Relaxed structures from a DFT study of an O vacancy near the interface of GeO2 on Ge(001)

They can include metastable forms and reference structures, such as a clean host or a free molecule. Learned potentials proposed many of the starting structures, and made any amorphous part.

A periodic cell (Ge124H6O62, charge -2), relaxed in r2SCAN:
192
Lattice="11.3532 0 0 0 11.3532 0 0.4811 -0.3806 28.5721" pbc="T T T"
O 8.128 2.016 0.008
H 4.286 9.318 0.119
O 5.772 0.599 0.613
O 8.52 8.195 0.836
Ge 4.012 3.793 0.942
H 11.112 5.382 1.109
Ge 0.912 0.685 1.339
Ge 9.686 9.479 1.313
Ge 7.161 1.436 1.401
Ge 2.038 7.394 1.367
Ge 10.162 4.306 1.636
Ge 3.801 9.198 1.553
Ge 7.388 7.086 1.706
Ge 3.011 5.442 2.612
Ge 0.176 2.622 2.744
Ge 5.707 2.934 2.689
Ge 0.154 8.395 2.651
Ge 2.861 11.2 2.679
Ge 8.55 11.199 2.684
Ge 5.668 8.334 2.894
Ge 8.669 5.556 3.071
Ge 4.406 1.277 4.051
Ge 10.004 1.27 4.138
Ge 1.521 4.167 4.129
Ge 4.301 6.825 4.235
Ge 1.493 9.824 4.193
Ge 7.133 9.845 4.179
Ge 7.153 4.099 4.294
Ge 10.163 7.035 4.258
Ge 2.969 2.707 5.495
Ge 8.621 2.666 5.618
Ge 0.168 5.55 5.641
Ge 2.911 8.356 5.588
Ge 8.628 8.443 5.574
Ge 11.411 11.223 5.595
Ge 5.767 11.274 5.6
Ge 5.755 5.519 5.692
Ge 1.53 1.315 6.947
Ge 10.053 4.125 7.006
Ge 7.215 7 6.997
Ge 4.354 9.807 6.984
Ge 7.206 1.277 7.057
Ge 4.339 4.073 7.052
Ge 1.548 6.958 7.078
Ge 10.021 9.825 7.054
Ge 2.935 -0.108 8.377
Ge 0.142 2.718 8.417
Ge 8.629 5.568 8.396
Ge 5.798 8.412 8.42
Ge 11.454 8.387 8.448
Ge 5.792 2.695 8.461
Ge 2.965 5.533 8.48
Ge 8.625 11.236 8.488
Ge 4.345 1.279 9.843
Ge 7.224 4.16 9.826
Ge 1.552 9.818 9.82
Ge 10.087 1.307 9.864
Ge 1.537 4.114 9.891
Ge 4.409 6.974 9.863
Ge 10.029 6.96 9.859
Ge 7.197 9.81 9.891
Ge 8.672 2.778 11.233
Ge 2.986 8.425 11.249
Ge 5.737 -0.129 11.275
Ge 11.519 -0.134 11.26
Ge 2.981 2.702 11.305
Ge 5.817 5.543 11.282
Ge 11.458 5.55 11.274
Ge 8.627 8.38 11.295
Ge 7.172 1.382 12.56
Ge 1.557 6.994 12.628
Ge 1.593 1.242 12.716
Ge 4.395 4.144 12.728
Ge 10.072 4.147 12.737
Ge 7.203 6.957 12.722
Ge 10.102 9.802 12.669
Ge 4.351 9.821 12.763
Ge 8.6 -0.042 13.874
Ge 5.834 2.718 14.133
Ge 11.544 2.677 14.079
Ge 2.942 5.595 14.08
Ge 5.757 8.361 14.144
Ge 11.562 8.381 14.117
Ge 8.652 5.591 14.153
Ge 2.968 -0.126 14.269
Ge 7.299 9.849 15.307
Ge 10.04 1.234 15.361
Ge 1.612 4.105 15.491
Ge 10.159 6.952 15.549
Ge 4.507 1.258 15.639
Ge 7.245 4.153 15.567
Ge 4.254 7.011 15.617
Ge 1.543 9.764 15.724
Ge 9.152 8.93 16.565
Ge 10.87 10.75 16.707
Ge 8.943 2.874 16.783
Ge 6.024 -0.222 16.89
Ge 3.333 3.027 16.913
Ge 11.343 5.265 16.879
Ge 5.628 5.452 16.878
O 10.099 4.084 17.323
Ge 2.953 8.403 17.282
O 4.479 4.252 17.537
H 6.911 0.628 17.798
H 0.57 5.658 18.219
O 6.387 6.436 18.165
O 8.413 8.817 18.192
O 10.763 0.15 18.331
O 8.485 2.158 18.349
O 2.553 2.428 18.391
Ge 4.716 9.721 18.385
O 2.109 7.457 18.608
O 3.974 11.068 19.269
O 10.705 7.51 19.38
O 6.763 3.912 19.563
O 5.532 8.744 19.639
Ge 6.367 7.211 19.738
Ge 9.208 8.395 19.686
O 1.101 9.782 19.699
Ge 8.279 3.042 19.831
Ge 0.985 8.041 19.828
Ge 11.05 10.815 19.899
Ge 2.63 2.928 20.06
O 9.645 4.064 20.183
O 3.872 4.124 20.312
O 1.14 3.751 20.414
O 7.972 7.442 20.451
O 9.705 9.857 20.528
Ge 5.529 4.401 20.727
Ge 4.01 0.222 20.927
O 11.442 0.794 20.917
O 5.627 6.133 20.916
O 2.861 1.524 21.07
O 8.09 1.938 21.17
O 5.634 0.759 21.294
Ge 10.998 3.946 21.284
O 1.323 7.651 21.495
O 3.581 10.215 21.92
O 10.991 5.49 22.045
Ge 6.622 1.927 22.129
O 5.933 3.543 22.201
Ge 11.23 1.153 22.616
O 10.727 2.821 22.58
O 5.761 8.402 22.615
Ge 0.537 6.758 22.798
O 10.023 0.089 23.225
Ge 4.513 9.505 23.214
O 1.296 0.998 23.616
O 3.356 2.915 23.554
O 10.566 7.579 23.634
O 7.063 1.535 23.75
O 1.843 6.255 23.848
O 7.813 6.471 23.773
Ge 6.225 7.229 23.867
H 3.897 3.589 23.984
O 4.789 6.19 24.065
O 5.147 10.874 24.091
O 3.321 8.659 24.175
Ge 2.117 2.219 24.57
Ge 3.273 6.962 24.616
Ge 6.665 0.112 24.685
Ge 9.362 6.772 24.657
O 8.041 10.378 24.68
Ge 9.633 -0.223 24.912
O 0.994 3.488 24.969
O 10.125 5.273 25.14
O 6.185 8.36 25.212
O 10.778 9.932 25.434
H 9.6 1.016 25.783
O 2.925 1.36 25.844
O 8.919 7.797 26.017
Ge 11.27 4.304 26.069
O 6.529 0.703 26.319
O 3.124 6.701 26.327
Ge 7.266 8.108 26.565
O 0.508 7.73 26.824
O 10.38 3.021 26.863
Ge 11.537 9.437 26.916
O 1.762 10.177 26.934
Ge 2.795 0.211 27.15
O 6.607 6.629 27.165
O 0.907 5.12 27.255
O 4.323 10.716 27.311
Ge 1.768 6.663 27.492
O 7.052 9.511 27.573
Ge 6.027 10.957 27.588
O 8.102 4.316 27.701
Ge 9.348 3.222 28.3
O 10.526 9.82 28.285
Ge 6.95 5.447 28.427
O 2.256 1.135 28.51
O 5.403 4.666 28.559

A periodic cell (Ge124H6O62, charge -2), relaxed in r2SCAN:
192
Lattice="11.3532 0 0 0 11.3532 0 0.4811 -0.3806 28.5721" pbc="T T T"
O 4.999 4.912 0.023
H 4.334 9.268 0.094
O 5.773 0.605 0.594
O 8.604 8.249 0.762
H 11.113 5.426 1.042
Ge 4.141 3.888 1.247
Ge 9.773 9.487 1.346
Ge 7.188 1.413 1.365
Ge 2.255 1.936 1.433
Ge 2.052 7.411 1.35
Ge 3.854 9.175 1.534
Ge 10.185 4.345 1.6
Ge 7.481 7.142 1.673
Ge 2.98 11.21 2.632
Ge 0.223 2.697 2.709
Ge 2.999 5.531 2.703
Ge 0.192 8.386 2.686
Ge 8.591 11.201 2.672
Ge 5.805 2.853 2.785
Ge 5.743 8.354 2.869
Ge 8.725 5.594 3.051
Ge 4.46 1.243 4.128
Ge 10.077 1.28 4.087
Ge 1.529 9.892 4.143
Ge 1.535 4.189 4.183
Ge 7.181 9.862 4.192
Ge 7.214 4.153 4.301
Ge 4.382 6.881 4.25
Ge 10.21 7.037 4.294
Ge 3.007 2.712 5.515
Ge 8.682 2.683 5.583
Ge 2.949 8.407 5.558
Ge 8.664 8.453 5.582
Ge 0.098 11.247 5.584
Ge 5.79 5.535 5.71
Ge 0.203 5.568 5.698
Ge 5.827 11.262 5.659
Ge 1.559 1.323 6.963
Ge 10.082 4.127 7.029
Ge 7.252 7.011 7.013
Ge 4.389 9.805 7.013
Ge 7.273 1.309 7.06
Ge 4.374 4.083 7.063
Ge 1.61 7.002 7.081
Ge 10.06 9.841 7.052
Ge 2.963 -0.108 8.39
Ge 0.166 2.72 8.434
Ge 8.654 5.566 8.412
Ge 5.822 8.404 8.442
Ge 11.487 8.394 8.447
Ge 8.657 -0.111 8.492
Ge 5.821 2.694 8.46
Ge 2.989 5.539 8.479
Ge 4.373 1.282 9.85
Ge 7.241 4.16 9.838
Ge 1.573 9.822 9.834
Ge 10.113 1.305 9.881
Ge 1.563 4.123 9.897
Ge 4.431 6.965 9.88
Ge 10.062 6.965 9.861
Ge 7.224 9.814 9.898
Ge 8.686 2.772 11.242
Ge 5.752 -0.136 11.281
Ge 11.534 -0.142 11.282
Ge 2.994 2.692 11.31
Ge 5.829 5.529 11.301
Ge 11.475 5.547 11.278
Ge 3.002 8.42 11.257
Ge 8.643 8.371 11.298
Ge 7.183 1.375 12.571
Ge 1.569 6.99 12.636
Ge 1.614 1.234 12.733
Ge 4.403 4.13 12.744
Ge 10.087 4.142 12.743
Ge 7.22 6.952 12.73
Ge 10.111 9.789 12.684
Ge 4.366 9.814 12.774
Ge 8.605 -0.056 13.887
Ge 5.836 2.7 14.148
Ge 11.547 2.661 14.083
Ge 2.946 5.582 14.085
Ge 5.759 8.342 14.147
Ge 11.567 8.366 14.131
Ge 8.656 5.574 14.159
Ge 2.968 -0.152 14.281
Ge 7.296 9.835 15.312
Ge 10.047 1.22 15.375
Ge 1.607 4.097 15.492
Ge 4.502 1.24 15.649
Ge 7.251 4.138 15.578
Ge 10.159 6.936 15.558
Ge 4.252 6.997 15.626
Ge 1.546 9.739 15.749
Ge 9.149 8.915 16.572
Ge 10.871 10.734 16.723
Ge 8.945 2.857 16.795
Ge 3.32 3.014 16.913
Ge 11.337 5.246 16.887
Ge 5.623 5.433 16.879
Ge 6.011 11.107 16.895
Ge 2.926 8.348 17.302
O 10.101 4.062 17.354
O 4.477 4.229 17.539
H 6.896 0.595 17.814
H 0.578 5.648 18.22
O 6.378 6.412 18.176
O 8.403 8.793 18.197
O 10.771 0.134 18.351
O 8.479 2.133 18.358
O 2.513 2.441 18.391
Ge 4.69 9.692 18.372
O 2.113 7.417 18.669
O 3.947 11.05 19.251
O 10.687 7.486 19.405
O 6.743 3.886 19.559
O 5.515 8.733 19.639
Ge 6.353 7.204 19.738
Ge 9.193 8.381 19.695
O 1.09 9.751 19.727
Ge 8.257 3.015 19.836
Ge 0.968 8.01 19.857
Ge 11.045 10.792 19.917
Ge 2.603 2.929 20.062
O 9.619 4.032 20.215
O 3.845 4.129 20.302
O 1.117 3.739 20.46
O 7.951 7.439 20.465
O 9.689 9.844 20.536
Ge 5.505 4.394 20.71
Ge 3.974 0.201 20.906
O 11.447 0.761 20.949
O 5.619 6.122 20.921
O 2.845 1.518 21.06
O 8.052 1.907 21.172
O 5.597 0.716 21.314
Ge 10.967 3.91 21.318
O 1.28 7.626 21.534
O 3.525 10.204 21.906
Ge 6.576 1.914 22.114
O 10.938 5.452 22.088
O 5.897 3.531 22.185
Ge 11.249 1.118 22.648
O 10.698 2.772 22.609
O 5.711 8.4 22.598
Ge 0.474 6.738 22.82
Ge 4.452 9.491 23.198
O 10.095 -0.001 23.269
O 3.328 3.001 23.463
O 1.329 1.016 23.64
O 10.498 7.572 23.642
O 6.989 1.538 23.748
O 7.751 6.44 23.734
Ge 6.165 7.199 23.823
H 3.906 3.655 23.875
O 1.765 6.242 23.896
O 4.727 6.158 24.015
O 5.065 10.844 24.119
O 3.267 8.631 24.153
Ge 2.15 2.283 24.531
Ge 9.29 6.738 24.636
Ge 3.227 6.937 24.601
O 7.967 10.382 24.629
Ge 6.591 0.108 24.664
Ge 9.558 -0.24 24.927
O 1.008 3.523 24.954
O 10.082 5.244 25.093
O 6.109 8.299 25.195
O 10.505 9.835 25.612
H 9.52 1.033 25.745
O 3.04 1.514 25.821
Ge 11.249 4.317 26.03
O 8.813 7.673 26.044
O 6.457 0.693 26.303
O 3.128 6.677 26.319
O 1.678 10.413 26.514
Ge 7.172 8.057 26.558
O 10.388 3.019 26.836
O 0.59 7.83 26.848
Ge 11.586 9.53 26.929
Ge 2.777 0.29 27.04
O 0.841 5.172 27.227
O 6.468 6.641 27.256
O 4.248 10.756 27.399
Ge 1.772 6.668 27.481
O 7.001 9.502 27.526
Ge 5.982 10.948 27.577
O 8.157 4.385 27.663
Ge 9.363 3.245 28.27
O 2.07 1.104 28.397
Ge 6.972 5.441 28.448
O 8.584 1.674 28.544
O 10.893 9.953 28.476

A periodic cell (Ge124H6O62, charge -1, net moment 1 μB), relaxed in r2SCAN:
192
Lattice="11.3532 0 0 0 11.3532 0 0.4811 -0.3806 28.5721" pbc="T T T"
O 8.199 1.958 0.013
O 4.88 5.219 0.088
H 4.268 9.298 0.064
O 5.808 0.582 0.625
O 8.583 8.233 0.815
Ge 4.051 3.829 0.92
H 11.151 5.349 1.079
Ge 2.033 7.35 1.349
Ge 7.197 1.42 1.398
Ge 9.74 9.492 1.362
Ge 1.154 0.884 1.493
Ge 3.818 9.117 1.5
Ge 10.141 4.323 1.589
Ge 7.441 7.11 1.658
Ge 3.009 5.414 2.612
Ge 5.75 2.95 2.655
Ge 0.18 8.363 2.67
Ge 2.96 11.094 2.72
Ge 8.548 11.181 2.705
Ge 0.082 2.668 2.81
Ge 5.691 8.305 2.864
Ge 8.683 5.571 3.053
Ge 4.442 1.31 4.038
Ge 1.536 4.167 4.148
Ge 9.982 1.232 4.17
Ge 4.318 6.807 4.218
Ge 1.495 9.796 4.208
Ge 7.126 9.821 4.18
Ge 7.173 4.107 4.284
Ge 10.169 7.025 4.27
Ge 2.974 2.692 5.501
Ge 8.62 2.669 5.626
Ge 2.935 8.337 5.586
Ge 8.627 8.43 5.579
Ge 11.427 11.213 5.61
Ge 5.764 11.261 5.593
Ge 0.159 5.534 5.655
Ge 5.769 5.514 5.686
Ge 1.54 1.304 6.959
Ge 4.35 4.07 7.046
Ge 10.053 4.112 7.023
Ge 7.22 6.989 7.003
Ge 4.357 9.797 6.988
Ge 7.201 1.273 7.052
Ge 1.559 6.946 7.072
Ge 10.023 9.812 7.055
Ge 0.147 2.708 8.425
Ge 8.629 5.558 8.406
Ge 5.805 8.404 8.424
Ge 11.459 8.372 8.445
Ge 2.94 11.231 8.385
Ge 5.79 2.686 8.462
Ge 2.971 5.522 8.479
Ge 8.623 11.229 8.483
Ge 4.347 1.269 9.846
Ge 7.223 4.15 9.83
Ge 1.552 9.807 9.821
Ge 10.086 1.298 9.864
Ge 1.541 4.106 9.892
Ge 4.412 6.967 9.862
Ge 10.033 6.95 9.861
Ge 7.201 9.803 9.893
Ge 8.671 2.768 11.235
Ge 2.987 8.414 11.249
Ge 5.74 -0.136 11.277
Ge 11.514 -0.147 11.259
Ge 2.982 2.693 11.305
Ge 5.815 5.534 11.283
Ge 11.461 5.541 11.276
Ge 8.631 8.373 11.296
Ge 7.172 1.375 12.565
Ge 1.558 6.986 12.629
Ge 1.59 1.233 12.712
Ge 4.394 4.136 12.729
Ge 10.071 4.138 12.736
Ge 7.204 6.949 12.719
Ge 10.101 9.793 12.673
Ge 4.352 9.812 12.761
Ge 8.599 -0.051 13.877
Ge 5.831 2.712 14.136
Ge 11.541 2.666 14.078
Ge 2.94 5.587 14.08
Ge 5.758 8.352 14.141
Ge 11.561 8.371 14.117
Ge 8.652 5.583 14.153
Ge 2.965 -0.135 14.265
Ge 7.296 9.841 15.307
Ge 10.038 1.227 15.363
Ge 1.608 4.098 15.487
Ge 4.501 1.25 15.638
Ge 7.242 4.148 15.567
Ge 10.158 6.946 15.551
Ge 4.254 7.004 15.613
Ge 1.541 9.757 15.72
Ge 9.15 8.925 16.566
Ge 10.87 10.745 16.71
Ge 8.936 2.866 16.782
Ge 3.325 3.02 16.91
Ge 11.34 5.254 16.88
Ge 5.625 5.448 16.878
Ge 6.018 11.124 16.888
O 10.092 4.077 17.319
Ge 2.953 8.397 17.274
O 4.478 4.24 17.525
H 6.908 0.625 17.789
H 0.571 5.639 18.219
O 6.37 6.436 18.168
O 8.41 8.812 18.19
O 10.776 0.143 18.334
O 8.476 2.153 18.347
O 2.536 2.439 18.39
Ge 4.708 9.72 18.388
O 2.103 7.434 18.58
O 3.965 11.071 19.265
O 10.697 7.491 19.369
O 6.762 3.917 19.561
O 5.523 8.745 19.641
Ge 6.362 7.214 19.74
Ge 9.207 8.388 19.682
O 1.109 9.754 19.681
Ge 8.273 3.04 19.827
Ge 0.981 8.014 19.805
Ge 11.066 10.795 19.897
Ge 2.627 2.946 20.057
O 9.646 4.053 20.184
O 3.869 4.145 20.292
O 1.14 3.766 20.43
O 7.966 7.445 20.451
O 9.717 9.844 20.524
Ge 5.525 4.407 20.722
Ge 4 0.231 20.922
O 11.485 0.758 20.928
O 5.632 6.137 20.927
O 2.871 1.548 21.072
O 8.08 1.935 21.165
O 5.63 0.736 21.31
Ge 10.99 3.93 21.292
O 1.324 7.606 21.469
O 3.548 10.239 21.926
Ge 6.611 1.927 22.12
O 10.963 5.459 22.089
O 5.914 3.538 22.192
Ge 11.248 1.126 22.619
O 10.723 2.786 22.574
O 5.729 8.425 22.6
Ge 0.523 6.75 22.782
O 10.057 0.041 23.227
Ge 4.485 9.526 23.212
O 3.349 2.942 23.549
O 1.302 1.002 23.648
O 10.56 7.596 23.613
O 7.051 1.541 23.746
O 7.79 6.495 23.746
Ge 6.197 7.242 23.838
O 1.815 6.266 23.861
H 3.886 3.624 23.97
O 4.764 6.201 24.053
O 5.116 10.879 24.122
O 3.296 8.674 24.172
Ge 2.109 2.255 24.566
Ge 9.341 6.799 24.621
Ge 3.251 6.977 24.605
Ge 6.646 0.123 24.677
O 8.023 10.391 24.682
Ge 9.613 -0.204 24.91
O 0.976 3.52 24.95
O 10.077 5.297 25.145
O 6.152 8.368 25.191
O 10.718 9.954 25.52
H 9.571 1.063 25.736
O 2.921 1.453 25.885
Ge 11.243 4.33 26.039
O 8.908 7.827 25.982
O 6.519 0.712 26.319
O 3.102 6.724 26.323
Ge 7.254 8.12 26.521
O 10.351 3.042 26.832
O 0.491 7.775 26.892
O 1.79 10.218 26.857
Ge 11.562 9.489 26.955
Ge 2.795 0.25 27.131
O 6.643 6.609 27.101
O 0.867 5.143 27.241
O 4.312 10.781 27.399
Ge 1.75 6.669 27.482
O 7.022 9.497 27.566
Ge 6.037 10.97 27.591
O 7.98 4.197 27.736
Ge 9.326 3.196 28.27
Ge 6.959 5.475 28.404
O 10.726 9.938 28.427
O 2.178 1.159 28.494

A periodic cell (Ge124H6O62, charge +2), relaxed in r2SCAN:
192
Lattice="11.3532 0 0 0 11.3532 0 0.4811 -0.3806 28.5721" pbc="T T T"
H 4.338 9.249 0.04
O 4.895 4.698 0.111
O 5.774 0.541 0.564
O 8.555 8.191 0.767
H 11.119 5.447 0.997
Ge 7.189 1.343 1.298
Ge 2.029 7.415 1.272
Ge 9.735 9.438 1.3
Ge 2.248 1.924 1.394
Ge 4.124 3.862 1.494
Ge 10.186 4.351 1.506
Ge 3.853 9.171 1.469
Ge 7.421 7.071 1.629
Ge 0.188 8.374 2.648
Ge 3.046 11.227 2.631
Ge 8.597 11.176 2.646
Ge 0.251 2.757 2.696
Ge 2.939 5.607 2.741
Ge 5.875 2.766 2.821
Ge 5.733 8.358 2.84
Ge 8.739 5.576 3.008
Ge 10.106 1.266 4.025
Ge 1.517 9.904 4.088
Ge 4.484 1.226 4.154
Ge 1.533 4.206 4.199
Ge 4.4 6.896 4.245
Ge 10.206 7.032 4.249
Ge 7.184 9.853 4.158
Ge 7.243 4.155 4.281
Ge 3.017 2.72 5.532
Ge 2.956 8.431 5.543
Ge 8.721 2.68 5.565
Ge 8.672 8.448 5.57
Ge 0.114 11.256 5.571
Ge 5.809 5.537 5.702
Ge 0.193 5.588 5.7
Ge 5.851 11.24 5.671
Ge 1.565 1.325 6.953
Ge 7.296 1.307 7.032
Ge 10.096 4.128 7.014
Ge 7.267 7.013 6.998
Ge 4.394 9.805 7.002
Ge 10.068 9.849 7.02
Ge 4.394 4.098 7.052
Ge 1.61 7.019 7.053
Ge 2.973 -0.098 8.402
Ge 0.178 2.722 8.444
Ge 8.668 5.573 8.418
Ge 5.835 8.406 8.446
Ge 8.68 -0.104 8.497
Ge 5.851 2.709 8.464
Ge 3.008 5.565 8.483
Ge 0.145 8.419 8.452
Ge 4.394 1.293 9.835
Ge 7.259 4.173 9.837
Ge 10.076 6.98 9.849
Ge 1.585 9.836 9.831
Ge 10.123 1.315 9.879
Ge 1.575 4.138 9.88
Ge 4.444 6.985 9.879
Ge 7.236 9.825 9.883
Ge 0.194 -0.126 11.298
Ge 5.774 -0.119 11.296
Ge 3.013 2.713 11.316
Ge 8.696 2.784 11.265
Ge 5.848 5.55 11.314
Ge 11.496 5.568 11.294
Ge 3.013 8.435 11.28
Ge 8.662 8.389 11.309
Ge 7.2 1.384 12.581
Ge 1.588 7.003 12.646
Ge 1.628 1.249 12.727
Ge 4.424 4.146 12.738
Ge 10.101 4.16 12.742
Ge 7.233 6.975 12.731
Ge 10.136 9.795 12.685
Ge 4.378 9.836 12.773
Ge 8.625 -0.047 13.909
Ge 11.57 2.692 14.111
Ge 2.969 5.597 14.116
Ge 5.849 2.714 14.173
Ge 8.68 5.601 14.186
Ge 5.777 8.365 14.176
Ge 11.586 8.376 14.156
Ge 2.99 -0.119 14.308
Ge 7.303 9.861 15.331
Ge 10.065 1.243 15.371
Ge 1.621 4.125 15.513
Ge 7.254 4.168 15.572
Ge 4.262 7.028 15.637
Ge 10.173 6.965 15.585
Ge 4.52 1.262 15.677
Ge 1.556 9.77 15.745
Ge 9.153 8.947 16.606
Ge 8.938 2.868 16.807
Ge 10.883 10.772 16.752
Ge 11.35 5.268 16.939
Ge 5.644 5.466 16.921
Ge 6.027 11.126 16.934
Ge 3.323 3.037 16.962
O 10.101 4.078 17.303
Ge 2.947 8.401 17.332
O 4.488 4.26 17.529
H 6.924 0.627 17.827
O 6.375 6.457 18.195
O 8.394 8.824 18.207
O 8.454 2.141 18.341
H 0.57 5.611 18.292
O 10.801 0.167 18.361
O 2.503 2.478 18.416
Ge 4.714 9.718 18.43
O 2.081 7.433 18.604
O 10.682 7.514 19.337
O 3.966 11.087 19.259
O 6.773 3.916 19.569
Ge 9.2 8.403 19.705
O 5.52 8.742 19.674
O 1.106 9.755 19.688
Ge 8.264 3.009 19.847
Ge 6.365 7.215 19.786
Ge 0.954 8.018 19.837
Ge 11.074 10.808 19.931
Ge 2.616 2.954 20.104
O 9.675 3.972 20.159
O 3.886 4.131 20.279
O 1.151 3.789 20.508
O 7.97 7.454 20.478
O 9.714 9.86 20.534
Ge 5.533 4.393 20.737
Ge 3.975 0.217 20.931
O 11.475 0.774 20.956
O 5.641 6.123 20.955
O 2.843 1.528 21.075
O 8.057 1.893 21.169
O 5.601 0.707 21.333
Ge 10.971 3.902 21.33
O 1.235 7.614 21.509
O 3.508 10.2 21.891
Ge 6.589 1.902 22.128
O 10.867 5.457 22.068
O 5.921 3.523 22.203
O 10.702 2.767 22.623
O 5.685 8.389 22.589
Ge 11.252 1.11 22.66
Ge 0.407 6.74 22.801
Ge 4.419 9.473 23.187
O 10.114 -0.041 23.252
O 3.34 3.006 23.44
O 10.43 7.566 23.637
O 1.331 1.01 23.655
O 7.701 6.396 23.698
O 6.994 1.505 23.758
H 3.91 3.671 23.847
Ge 6.111 7.146 23.775
O 4.661 6.112 23.944
O 1.686 6.244 23.892
O 3.224 8.609 24.128
O 5.033 10.803 24.143
Ge 2.166 2.289 24.506
Ge 3.182 6.911 24.542
Ge 6.579 0.058 24.634
Ge 9.227 6.701 24.609
O 7.942 10.317 24.58
Ge 9.527 -0.295 24.886
O 1.039 3.536 24.959
O 10.052 5.22 25.065
O 6.022 8.186 25.198
O 10.434 9.765 25.617
H 9.479 0.971 25.715
O 3.058 1.525 25.809
Ge 11.234 4.311 25.981
O 8.713 7.54 26.074
O 6.465 0.612 26.294
O 3.104 6.649 26.276
O 1.616 10.453 26.511
Ge 7.068 7.929 26.558
O 10.362 3.013 26.79
O 0.566 7.834 26.893
Ge 11.549 9.53 26.907
Ge 2.769 0.293 26.995
O 0.79 5.165 27.225
O 6.32 6.541 27.319
Ge 1.749 6.64 27.407
O 4.205 10.746 27.441
O 6.902 9.377 27.537
Ge 5.955 10.869 27.539
O 8.037 4.277 27.676
Ge 9.334 3.205 28.204
O 2.088 1.133 28.376
O 8.628 1.612 28.532
Ge 6.842 5.311 28.456
O 10.86 9.937 28.474
